Relaxed structures: I4/mcm Ta5Si3(110) on P63/mmc Cd(10-11)

3 cells of Ta5Si3(110) on 6 of Cd(10-11), with [1-1-1] along [01-1-1]; the film is strained by +3.4% and −1.2% in the plane and −0.5% along its normal. The learned potential PET-MAD placed the film on the substrate, for up to three pairs of terminations. DFT then relaxed up to 6 Å on each side of the interface, with the rest of the substrate held and the rest of the film rigid, and the same atoms of each slab alone.

The interface (60 Cd, 36 Si and 60 Ta atoms), relaxed in r2SCAN+rVV10:
156
Lattice="-4.4714 6.1198 0 -13.414 -6.1198 0 0 0 38.4" pbc="T T F"
Cd -16.38 -0.727 6.944
Cd -13.399 -0.727 6.944
Cd -10.418 -0.727 6.944
Cd -7.437 -0.727 6.944
Cd -4.456 -0.727 6.944
Cd -5.947 5.393 6.944
Cd -14.895 -2.753 8.534
Cd -11.914 -2.753 8.534
Cd -8.933 -2.753 8.534
Cd -10.423 3.367 8.534
Cd -7.442 3.367 8.534
Cd -4.462 3.367 8.534
Cd -13.402 -5.302 9.027
Cd -14.893 0.818 9.027
Cd -11.912 0.818 9.027
Cd -8.931 0.818 9.027
Cd -5.95 0.818 9.027
Cd -2.969 0.818 9.027
Cd -16.393 -1.272 10.879
Cd -13.412 -1.272 10.879
Cd -10.431 -1.272 10.879
Cd -7.45 -1.272 10.879
Cd -4.469 -1.272 10.879
Cd -5.96 4.848 10.879
Cd -11.918 -4.146 11.405
Cd -13.409 1.974 11.405
Cd -10.428 1.974 11.405
Cd -7.447 1.974 11.405
Cd -4.466 1.974 11.405
Cd -1.485 1.974 11.405
Cd -6.058 0.073 13.104
Cd -11.908 -0.311 13.238
Cd -2.985 0.19 13.187
Cd -9.07 -0.462 13.35
Cd -17.6 -0.358 13.264
Cd -14.741 -1.091 13.463
Cd -7.283 -2.853 13.601
Cd -5.966 3.664 13.764
Cd -10.693 -3.156 13.919
Cd -13.793 -3.907 14.118
Cd -7.955 1.87 14.416
Cd -3.157 3.029 14.729
Cd -4.754 -1.588 14.853
Cd -13.367 0.975 15.264
Cd -12.778 -1.943 15.848
Cd -16.259 0.152 15.77
Cd -5.373 1.386 15.84
Cd -10.327 1.975 15.822
Cd -8.743 -1.871 15.94
Cd -2.352 -0.116 15.935
Cd -4.665 4.334 17.123
Cd -13.885 -4.369 17.153
Cd -10.632 -3.785 17.199
Cd -7.683 0.541 17.186
Cd -7.915 3.666 17.218
Cd -11.017 -0.377 17.29
Cd -15.15 -1.801 17.631
Cd -6.13 -1.73 17.629
Cd -3.319 1.909 17.743
Cd -12.386 1.989 17.803
Ta -9.155 -1.566 19.045
Ta -1.861 -0.448 19.034
Ta -12.344 -2.467 19.058
Ta -16.662 0.456 19.06
Ta -9.436 1.649 19.081
Ta -6.185 2.483 19.08
Si -14.316 -0.781 19.838
Si -4.241 0.792 19.844
Si -6.988 -2.949 19.944
Ta -9.78 -4.225 20.122
Ta -14.704 -3.846 20.086
Ta -4.309 -1.849 20.126
Ta -6.8 -0.17 20.122
Ta -3.823 3.892 20.098
Ta -11.77 0.228 20.15
Si -12.251 -4.064 21.085
Si -10.768 -2.003 21.065
Si -9.281 0.024 21.084
Si -0.337 0.019 21.068
Si -7.789 2.054 21.074
Si -6.296 4.101 21.084
Ta -13.27 -1.836 22.044
Ta -15.743 -0.211 22.023
Ta -2.811 0.246 22.024
Ta -5.28 1.873 22.04
Ta -8.292 -2.217 22.061
Ta -10.278 2.256 22.068
Si -2.568 3.076 22.241
Si -5.548 -0.995 22.259
Si -13.017 1.045 22.264
Ta -13.869 -4.49 23.13
Ta -10.65 -3.63 23.13
Ta -10.899 -0.407 23.133
Ta -7.66 0.455 23.133
Ta -7.911 3.674 23.129
Ta -4.687 4.529 23.129
Si -12.546 -2.367 24.564
Ta -15.228 -2.021 24.564
Ta -6.309 -2.014 24.564
Si -8.993 -1.676 24.565
Si -2.113 -0.327 24.564
Ta -13.761 0.026 24.564
Ta -4.795 0.019 24.564
Si -16.445 0.364 24.565
Si -9.565 1.713 24.564
Ta -12.247 2.059 24.564
Ta -3.328 2.066 24.564
Si -6.012 2.404 24.565
Ta -13.874 -4.484 25.994
Ta -10.643 -3.634 25.995
Ta -10.894 -0.404 25.994
Ta -7.662 0.446 25.995
Ta -7.913 3.675 25.994
Ta -4.681 4.526 25.995
Si -5.552 -0.999 26.88
Si -13.004 1.041 26.88
Si -2.571 3.081 26.88
Ta -8.287 -2.203 27.054
Ta -13.246 -1.834 27.054
Ta -15.739 -0.163 27.054
Ta -2.813 0.206 27.054
Ta -5.306 1.877 27.054
Ta -10.266 2.246 27.054
Si -12.26 -4.061 28.096
Si -10.768 -2.021 28.105
Si -9.279 0.019 28.096
Si -0.335 0.019 28.105
Si -7.787 2.059 28.105
Si -6.298 4.099 28.096
Ta -9.764 -4.268 28.984
Ta -14.756 -3.854 28.983
Ta -4.323 -1.815 28.983
Ta -6.783 -0.188 28.984
Ta -11.775 0.225 28.983
Ta -3.802 3.892 28.984
Si -7.047 -3.043 29.186
Si -14.499 -1.003 29.186
Si -4.066 1.037 29.186
Ta -12.395 -2.439 30.223
Ta -9.147 -1.602 30.227
Ta -1.961 -0.399 30.223
Ta -16.599 0.438 30.227
Ta -9.414 1.641 30.223
Ta -6.166 2.478 30.227
Ta -15.261 -2.013 31.396
Ta -6.28 -2.023 31.391
Ta -13.732 0.017 31.391
Ta -4.827 0.027 31.396
Ta -12.28 2.067 31.396
Ta -3.299 2.057 31.391
Si -14.076 -4.357 31.515
Si -10.447 -3.76 31.517
Si -11.095 -0.278 31.515
Si -7.466 0.319 31.517
Si -8.114 3.802 31.515
Si -4.485 4.399 31.517

The strained slab of I4/mcm Ta5Si3(110) alone (36 Si and 60 Ta atoms), relaxed in r2SCAN+rVV10:
96
Lattice="-4.4714 6.1198 0 -13.414 -6.1198 0 0 0 25.6" pbc="T T F"
Ta -12.307 -5.566 6.6
Ta -12.187 -2.55 6.6
Ta -9.326 -1.487 6.601
Ta -1.754 -0.51 6.6
Ta -9.206 1.529 6.6
Ta -6.345 2.593 6.601
Si -7.029 -3.038 7.158
Si -14.483 -0.998 7.158
Si -4.05 1.042 7.158
Ta -9.824 -4.249 7.586
Ta -14.669 -3.866 7.586
Ta -4.236 -1.826 7.586
Ta -6.843 -0.17 7.586
Ta -11.688 0.214 7.586
Ta -3.862 3.911 7.586
Si -12.247 -4.059 8.634
Si -10.757 -2.019 8.624
Si -9.266 0.021 8.634
Si -0.324 0.021 8.624
Si -7.776 2.061 8.624
Si -6.285 4.101 8.634
Ta -8.262 -2.24 9.482
Ta -13.252 -1.799 9.482
Ta -15.715 -0.199 9.482
Ta -2.819 0.241 9.482
Ta -5.281 1.841 9.482
Ta -10.271 2.281 9.482
Si -5.54 -0.999 9.711
Si -12.992 1.041 9.711
Si -2.559 3.081 9.711
Ta -13.863 -4.477 10.633
Ta -10.632 -3.641 10.633
Ta -10.882 -0.397 10.633
Ta -7.651 0.439 10.633
Ta -7.901 3.682 10.633
Ta -4.67 4.519 10.633
Si -12.534 -2.367 12.04
Ta -15.217 -2.021 12.039
Ta -6.297 -2.013 12.04
Si -8.982 -1.676 12.041
Si -2.101 -0.327 12.04
Ta -13.749 0.027 12.04
Ta -4.784 0.019 12.039
Si -16.434 0.364 12.041
Si -9.553 1.713 12.04
Ta -12.236 2.059 12.039
Ta -3.316 2.067 12.04
Si -6.001 2.404 12.041
Ta -13.863 -4.484 13.47
Ta -10.631 -3.633 13.471
Ta -10.882 -0.404 13.47
Ta -7.65 0.447 13.471
Ta -7.901 3.676 13.47
Ta -4.669 4.527 13.471
Si -5.54 -0.999 14.356
Si -12.993 1.041 14.356
Si -2.56 3.081 14.356
Ta -8.275 -2.202 14.529
Ta -13.235 -1.834 14.529
Ta -15.728 -0.162 14.529
Ta -2.802 0.206 14.529
Ta -5.295 1.878 14.529
Ta -10.254 2.246 14.529
Si -12.248 -4.06 15.572
Si -10.757 -2.021 15.581
Si -9.268 0.02 15.572
Si -0.324 0.019 15.581
Si -7.776 2.059 15.581
Si -6.287 4.1 15.572
Ta -9.752 -4.267 16.459
Ta -14.744 -3.854 16.459
Ta -4.311 -1.814 16.459
Ta -6.771 -0.187 16.459
Ta -11.763 0.226 16.459
Ta -3.79 3.893 16.459
Si -7.035 -3.043 16.662
Si -14.487 -1.003 16.662
Si -4.054 1.037 16.662
Ta -12.383 -2.438 17.699
Ta -9.135 -1.601 17.702
Ta -1.95 -0.398 17.699
Ta -16.587 0.439 17.702
Ta -9.402 1.642 17.699
Ta -6.154 2.478 17.702
Ta -15.249 -2.012 18.872
Ta -6.269 -2.023 18.867
Ta -13.721 0.017 18.867
Ta -4.816 0.028 18.872
Ta -12.268 2.068 18.872
Ta -3.288 2.057 18.867
Si -14.064 -4.357 18.991
Si -10.435 -3.76 18.993
Si -11.084 -0.277 18.991
Si -7.454 0.32 18.993
Si -8.103 3.803 18.991
Si -4.473 4.4 18.993

The interface (60 Cd, 36 Si and 60 Ta atoms), relaxed in r2SCAN+rVV10:
156
Lattice="-4.4714 6.1198 0 -13.414 -6.1198 0 0 0 38.4" pbc="T T F"
Cd -13.404 -3.797 7.156
Cd -10.423 -3.797 7.156
Cd -11.913 2.323 7.156
Cd -8.932 2.323 7.156
Cd -5.952 2.323 7.156
Cd -2.971 2.323 7.156
Cd -16.367 -0.431 7.535
Cd -13.387 -0.432 7.535
Cd -10.406 -0.432 7.535
Cd -7.425 -0.431 7.535
Cd -4.444 -0.432 7.535
Cd -1.463 -0.431 7.535
Cd -14.909 -2.422 9.536
Cd -11.928 -2.422 9.536
Cd -8.947 -2.422 9.536
Cd -5.966 -2.422 9.536
Cd -7.457 3.698 9.536
Cd -4.476 3.698 9.536
Cd -13.402 -5.292 10.015
Cd -14.893 0.827 10.015
Cd -11.912 0.827 10.015
Cd -8.931 0.827 10.015
Cd -5.95 0.827 10.015
Cd -2.969 0.827 10.015
Cd -16.395 -1.283 11.95
Cd -13.414 -1.283 11.95
Cd -10.433 -1.283 11.95
Cd -7.452 -1.283 11.95
Cd -4.471 -1.283 11.95
Cd -5.962 4.837 11.95
Cd -7.493 2.022 12.429
Cd -11.934 -4.047 12.548
Cd -1.577 1.852 12.507
Cd -4.53 1.977 12.494
Cd -10.449 1.72 12.649
Cd -13.383 1.948 12.616
Cd -14.818 -0.203 14.229
Cd -6.009 -0.079 14.165
Cd -8.885 -1.621 14.338
Cd -13.519 -5.968 14.45
Cd -11.716 -0.544 14.484
Cd -8.947 3.44 14.562
Cd -3.155 3.491 14.576
Cd -6.05 3.677 14.77
Cd -13.651 -2.87 14.96
Cd -3.354 0.126 15.276
Cd -10.796 -3.851 15.491
Cd -11.427 2.275 15.498
Cd -8.127 0.845 15.79
Cd -5.697 -1.597 16.939
Cd -16.29 -0.583 16.883
Cd -13.238 0.381 16.888
Cd -5.634 1.613 16.867
Cd -8.899 -2.254 17.048
Cd -2.542 2.351 17.054
Cd -1.306 -0.336 17.283
Cd -11.753 -1.952 17.423
Cd -7.564 3.583 17.415
Cd -13.19 -4.228 17.484
Cd -10.257 0.343 17.453
Ta -10.355 -4.525 18.873
Ta -14.597 -1.628 18.91
Ta -7.332 -0.427 18.908
Ta -4.159 0.405 18.899
Ta -11.68 2.529 18.887
Ta -4.365 3.567 18.886
Si -9.332 1.221 19.675
Si -6.54 5.018 19.704
Si -12.469 -3.065 19.759
Ta -9.737 -1.791 19.907
Ta -12.236 -0.166 19.894
Ta -17.192 0.143 19.896
Ta -1.777 1.779 19.912
Ta -6.744 2.221 19.943
Ta -9.247 3.887 19.918
Si -16.191 -2.08 20.881
Si -7.262 -2.037 20.919
Si -14.715 -0.008 20.895
Si -5.756 -0.006 20.907
Si -4.257 2.01 20.914
Si -13.246 2.05 20.878
Ta -10.751 1.817 21.841
Ta -11.233 -3.892 21.872
Ta -13.717 -2.245 21.875
Ta -3.273 -0.223 21.87
Ta -8.267 0.188 21.869
Ta -5.255 4.261 21.861
Si -13.943 -5.114 22.063
Si -10.999 -1.025 22.059
Si -8.009 3.043 22.072
Ta -16.321 -0.449 22.945
Ta -13.102 0.422 22.943
Ta -8.882 -2.48 22.951
Ta -5.641 -1.623 22.957
Ta -5.893 1.601 22.953
Ta -2.652 2.449 22.953
Si -10.525 -4.441 24.381
Ta -13.207 -4.095 24.381
Ta -11.74 -2.048 24.381
Si -14.425 -1.71 24.382
Si -7.544 -0.361 24.381
Ta -10.227 -0.016 24.381
Ta -1.307 -0.008 24.381
Si -3.991 0.33 24.382
Ta -8.759 2.032 24.381
Si -11.444 2.369 24.382
Si -4.563 3.718 24.381
Ta -7.246 4.064 24.381
Ta -8.873 -2.478 25.811
Ta -5.641 -1.628 25.812
Ta -16.325 -0.439 25.811
Ta -13.093 0.412 25.812
Ta -5.892 1.601 25.811
Ta -2.66 2.452 25.812
Si -13.964 -5.113 26.697
Si -10.984 -1.033 26.697
Si -8.003 3.047 26.697
Ta -11.226 -3.908 26.871
Ta -13.719 -2.237 26.871
Ta -3.285 -0.197 26.871
Ta -8.245 0.171 26.871
Ta -10.738 1.843 26.871
Ta -5.264 4.251 26.871
Si -16.2 -2.055 27.922
Si -7.258 -2.055 27.913
Si -14.711 -0.015 27.913
Si -5.767 -0.015 27.922
Si -13.219 2.025 27.922
Si -4.277 2.025 27.913
Ta -9.754 -1.849 28.8
Ta -12.214 -0.222 28.801
Ta -17.206 0.191 28.8
Ta -1.781 1.818 28.801
Ta -6.773 2.231 28.8
Ta -9.233 3.858 28.801
Si -12.478 -3.077 29.003
Si -9.497 1.002 29.003
Si -6.516 5.082 29.003
Ta -10.374 -4.513 30.04
Ta -14.578 -1.636 30.044
Ta -7.393 -0.433 30.04
Ta -4.145 0.404 30.044
Ta -11.597 2.444 30.044
Ta -4.412 3.647 30.04
Ta -13.24 -4.087 31.213
Ta -11.711 -2.057 31.208
Ta -10.259 -0.007 31.213
Ta -1.278 -0.017 31.208
Ta -8.731 2.022 31.208
Ta -7.278 4.073 31.213
Si -9.074 -2.352 31.332
Si -5.445 -1.755 31.334
Si -16.527 -0.312 31.332
Si -12.897 0.285 31.334
Si -6.094 1.728 31.332
Si -2.464 2.325 31.334

The interface (60 Cd, 36 Si and 60 Ta atoms), relaxed in r2SCAN+rVV10:
156
Lattice="-4.4714 6.1198 0 -13.414 -6.1198 0 0 0 38.4" pbc="T T F"
Cd -13.404 -3.797 6.909
Cd -10.423 -3.797 6.909
Cd -11.913 2.323 6.909
Cd -8.932 2.323 6.909
Cd -5.952 2.323 6.909
Cd -2.971 2.323 6.909
Cd -16.367 -0.431 7.288
Cd -13.387 -0.432 7.288
Cd -10.406 -0.432 7.288
Cd -7.425 -0.431 7.288
Cd -4.444 -0.432 7.288
Cd -1.463 -0.431 7.288
Cd -14.909 -2.422 9.289
Cd -11.928 -2.422 9.289
Cd -8.947 -2.422 9.289
Cd -5.966 -2.422 9.289
Cd -7.457 3.698 9.289
Cd -4.476 3.698 9.289
Cd -13.402 -5.292 9.768
Cd -14.893 0.827 9.768
Cd -11.912 0.827 9.768
Cd -8.931 0.827 9.768
Cd -5.95 0.827 9.768
Cd -2.969 0.827 9.768
Cd -16.395 -1.283 11.702
Cd -13.414 -1.283 11.702
Cd -10.433 -1.283 11.702
Cd -7.452 -1.283 11.702
Cd -4.471 -1.283 11.702
Cd -5.962 4.837 11.702
Cd -11.938 -4.111 12.042
Cd -1.467 1.866 12.112
Cd -13.397 2.001 12.069
Cd -10.453 2.106 12.098
Cd -4.515 1.942 12.252
Cd -7.36 2.188 12.323
Cd -8.962 0.242 13.858
Cd -3.09 -0.077 14.094
Cd -11.783 -0.51 14.212
Cd -14.619 -0.248 14.195
Cd -4.672 5.663 14.191
Cd -6.223 -0.576 14.29
Cd -2.724 3.319 14.27
Cd -10.426 -3.349 14.402
Cd -13.423 -3.458 14.568
Cd -12.046 2.574 14.631
Cd -9.026 3.241 14.659
Cd -4.99 1.913 15.249
Cd -11.889 -5.293 16.206
Cd -9.002 -1.497 16.175
Cd -6.678 4.271 16.186
Cd -7.523 1.326 16.334
Cd -10.515 0.957 16.547
Cd -11.841 -2.281 16.682
Cd -3.913 4.2 16.731
Cd -2.583 1.419 16.982
Cd -6.27 -2.478 17.067
Cd -14.608 -2.322 17.095
Cd -4.562 -0.403 17.116
Cd -13.338 0.367 17.101
Ta -5.571 1.89 18.642
Ta -13.641 -4.725 18.707
Ta -7.927 3.378 18.719
Ta -8.486 -2.383 18.824
Ta -10.688 -0.758 18.83
Ta -15.839 -0.21 18.796
Si -11.03 -3.567 18.917
Si -8.166 0.541 18.864
Si -5.256 4.694 18.88
Ta -3.05 3.173 19.613
Ta -13.17 -2.006 19.657
Ta -6.045 -0.919 19.668
Ta -2.804 0.065 19.671
Ta -10.302 2.015 19.666
Ta -13.463 1.128 19.885
Si -14.549 -4.168 21.082
Si -4.731 1.258 21.067
Ta -7.397 1.602 21.146
Si -8.609 4.001 21.118
Ta -11.866 -4.533 21.207
Si -7.646 -2.838 21.185
Ta -10.333 -2.508 21.236
Si -15.111 -0.833 21.156
Ta -8.866 -0.459 21.212
Si -11.534 -0.122 21.193
Ta -5.927 3.651 21.159
Ta -4.386 5.667 21.165
Ta -6.017 -0.866 22.55
Ta -2.799 -0.001 22.528
Ta -3.053 3.187 22.524
Ta -13.203 -2.055 22.561
Ta -13.488 1.167 22.612
Ta -10.223 2.011 22.564
Si -11.131 -3.525 23.503
Si -8.104 0.595 23.48
Si -5.157 4.652 23.465
Ta -13.856 -4.728 23.62
Ta -15.844 -0.274 23.642
Ta -5.396 1.795 23.614
Ta -7.885 3.449 23.625
Ta -8.358 -2.275 23.664
Ta -10.856 -0.644 23.67
Si -14.836 -2.488 24.632
Si -5.893 -2.487 24.641
Si -13.345 -0.447 24.641
Si -4.403 -0.448 24.632
Si -11.855 1.592 24.632
Si -2.912 1.593 24.641
Ta -9.879 -4.337 25.637
Ta -12.344 -2.678 25.635
Ta -1.911 -0.638 25.635
Ta -6.898 -0.257 25.637
Ta -9.363 1.402 25.635
Ta -3.917 3.823 25.637
Si -12.6 -5.551 25.817
Si -9.619 -1.471 25.817
Si -6.638 2.609 25.817
Ta -14.708 -4.104 26.697
Ta -7.51 -2.913 26.697
Ta -14.963 -0.873 26.697
Ta -11.727 -0.024 26.697
Ta -4.529 1.167 26.697
Ta -8.746 4.056 26.697
Ta -11.846 -4.534 28.136
Ta -10.378 -2.48 28.134
Si -13.071 -2.148 28.125
Si -6.176 -0.793 28.125
Ta -8.865 -0.454 28.136
Si -2.638 -0.108 28.125
Si -13.628 1.247 28.125
Ta -7.397 1.599 28.134
Si -10.09 1.932 28.125
Si -3.195 3.287 28.125
Ta -5.884 3.625 28.136
Ta -4.416 5.679 28.134
Ta -14.687 -4.114 29.519
Ta -7.528 -2.899 29.526
Ta -14.98 -0.86 29.526
Ta -11.707 -0.034 29.519
Ta -4.547 1.18 29.526
Ta -8.726 4.046 29.519
Si -12.602 -5.549 30.551
Ta -9.879 -4.331 30.573
Ta -12.339 -2.684 30.572
Si -9.621 -1.469 30.551
Ta -1.906 -0.644 30.572
Ta -6.898 -0.251 30.573
Ta -9.359 1.395 30.572
Si -6.64 2.611 30.551
Ta -3.917 3.829 30.573
Si -14.836 -2.49 31.59
Si -5.887 -2.488 31.572
Si -13.339 -0.448 31.572
Si -4.403 -0.45 31.59
Si -11.855 1.59 31.59
Si -2.906 1.592 31.572

The strained slab of I4/mcm Ta5Si3(110) alone (36 Si and 60 Ta atoms), relaxed in r2SCAN+rVV10:
96
Lattice="-4.4714 6.1198 0 -13.414 -6.1198 0 0 0 25.92" pbc="T T F"
Si -11.104 -3.517 6.544
Si -8.123 0.563 6.544
Si -5.142 4.643 6.544
Ta -13.753 -4.736 6.594
Ta -8.456 -2.297 6.594
Ta -10.773 -0.656 6.594
Ta -15.908 -0.258 6.594
Ta -5.475 1.782 6.594
Ta -7.792 3.424 6.594
Ta -13.189 -2.026 7.541
Ta -6.039 -0.929 7.541
Ta -2.755 0.014 7.541
Ta -13.491 1.111 7.541
Ta -10.208 2.054 7.541
Ta -3.058 3.151 7.541
Si -14.525 -4.182 8.947
Si -7.683 -2.851 8.947
Si -15.136 -0.811 8.947
Si -11.544 -0.102 8.947
Si -4.702 1.229 8.947
Si -8.563 3.978 8.947
Ta -11.854 -4.535 8.955
Ta -10.354 -2.498 8.955
Ta -8.873 -0.455 8.955
Ta -7.373 1.581 8.955
Ta -5.892 3.625 8.955
Ta -4.392 5.661 8.955
Ta -13.199 -2.059 10.356
Ta -6.028 -0.893 10.356
Ta -2.766 -0.019 10.356
Ta -13.48 1.147 10.356
Ta -10.218 2.021 10.356
Ta -3.047 3.187 10.356
Si -11.104 -3.517 11.267
Si -8.123 0.563 11.267
Si -5.142 4.643 11.267
Ta -13.836 -4.732 11.443
Ta -8.372 -2.301 11.443
Ta -10.855 -0.652 11.443
Ta -15.824 -0.261 11.443
Ta -5.391 1.779 11.443
Ta -7.874 3.428 11.443
Si -14.83 -2.496 12.429
Si -5.887 -2.495 12.439
Si -13.339 -0.455 12.439
Si -4.397 -0.456 12.429
Si -11.849 1.584 12.429
Si -2.906 1.585 12.439
Ta -9.873 -4.346 13.434
Ta -12.338 -2.686 13.432
Ta -1.905 -0.646 13.432
Ta -6.892 -0.266 13.434
Ta -9.357 1.394 13.432
Ta -3.911 3.814 13.434
Si -12.594 -5.559 13.614
Si -9.613 -1.479 13.614
Si -6.632 2.601 13.614
Ta -14.702 -4.112 14.494
Ta -7.504 -2.921 14.494
Ta -14.957 -0.882 14.494
Ta -11.721 -0.032 14.494
Ta -4.523 1.158 14.494
Ta -8.74 4.047 14.494
Ta -11.84 -4.543 15.933
Ta -10.372 -2.489 15.932
Si -13.065 -2.156 15.922
Si -6.17 -0.801 15.922
Ta -8.859 -0.463 15.933
Si -2.631 -0.117 15.922
Si -13.622 1.239 15.922
Ta -7.391 1.591 15.932
Si -10.084 1.923 15.922
Si -3.189 3.279 15.922
Ta -5.878 3.617 15.933
Ta -4.41 5.671 15.932
Ta -14.681 -4.122 17.316
Ta -7.522 -2.908 17.323
Ta -14.974 -0.868 17.323
Ta -11.7 -0.043 17.316
Ta -4.541 1.172 17.323
Ta -8.72 4.037 17.316
Si -12.596 -5.557 18.348
Si -9.615 -1.478 18.348
Si -6.634 2.602 18.348
Ta -9.873 -4.339 18.371
Ta -12.334 -2.693 18.369
Ta -1.9 -0.653 18.369
Ta -6.892 -0.259 18.371
Ta -9.353 1.387 18.369
Ta -3.911 3.821 18.371
Si -14.83 -2.498 19.388
Si -5.881 -2.496 19.369
Si -13.333 -0.456 19.369
Si -4.397 -0.458 19.388
Si -11.849 1.582 19.388
Si -2.9 1.584 19.369
